Relaxed crystal structures

GeTe (Pnma), no spin, relaxed in r2SCAN+rVV10:
{"group": "Pnma", "cell": {"a": 8.577, "b": 4.193, "c": 5.967}, "sites": [["Ge", "4c", 0.1537, 0.25, 0.2401], ["Te", "4c", 0.1241, 0.25, 0.7507]]}

SnTe (Pnma), no spin, relaxed in r2SCAN+rVV10:
{"group": "Pnma", "cell": {"a": 8.76, "b": 4.419, "c": 6.571}, "sites": [["Sn", "4c", 0.1034, 0.25, 0.1839], ["Te", "4c", 0.1663, 0.25, 0.6272]]}
